Relaxed surfaces of Sr3ZnAl4 (P63mc)

Miller indices refer to the conventional cell with roughly a = 5.9 Å, c = 14.1 Å. A slab's termination, or an adsorbate's site, needn't be the most stable one. Unless it was free, the lattice is the bulk crystal's, which may come from another functional.

A (0001) slab (16 Al, 12 Sr and 4 Zn atoms), relaxed in r2SCAN with the first 10 atoms held:
32
Lattice="5.7973 0 0 0 10.0413 0 0 0 29.7218" pbc="T T F"
Sr 2.899 1.674 13.043
Sr 0 6.694 13.043
Al 0 3.347 13.281
Al 2.899 8.368 13.281
Sr 0 0 14.861
Sr 2.899 5.021 14.861
Zn 2.899 1.674 16.35
Zn 0 6.694 16.35
Sr 0 3.347 16.571
Sr 2.899 8.368 16.571
Sr 0 0.006 8.189
Zn 2.899 8.548 9.106
Sr 0 6.46 9.213
Sr 2.899 1.933 9.321
Zn 0 3.208 9.36
Al 2.899 6.694 11.129
Al 1.406 9.185 11.178
Al 4.392 9.185 11.178
Al 0 1.517 11.3
Al 1.514 4.264 11.256
Al 4.283 4.264 11.256
Al 1.387 0.768 18.317
Al 4.41 0.768 18.317
Al 2.899 3.506 18.27
Al 1.483 5.876 18.418
Al 4.315 5.876 18.418
Al 0 8.365 18.45
Sr 0 3.144 20.21
Al 2.899 1.791 20.302
Sr 2.899 8.57 20.353
Al 0 6.594 20.583
Sr 2.899 5.011 21.445

A (0001) slab (8 Al, 6 Sr and 2 Zn atoms), relaxed in r2SCAN with the first 8 atoms held:
16
Lattice="5.7973 0 0 -2.8987 5.0206 0 0 0 28.233" pbc="T T F"
Sr 2.899 1.674 11.554
Al 0 3.347 11.792
Sr 0 0 13.372
Zn 2.899 1.674 14.861
Sr 0 3.347 15.082
Al 1.395 0.805 16.875
Al 4.403 0.805 16.875
Al 2.899 3.41 16.875
Sr 2.899 1.674 7.852
Zn 0 3.347 8.008
Al 0 1.549 9.809
Al -1.557 4.246 9.809
Al 1.557 4.246 9.809
Sr 0 3.347 18.614
Al 2.899 1.674 19.079
Sr 0 0 20.054
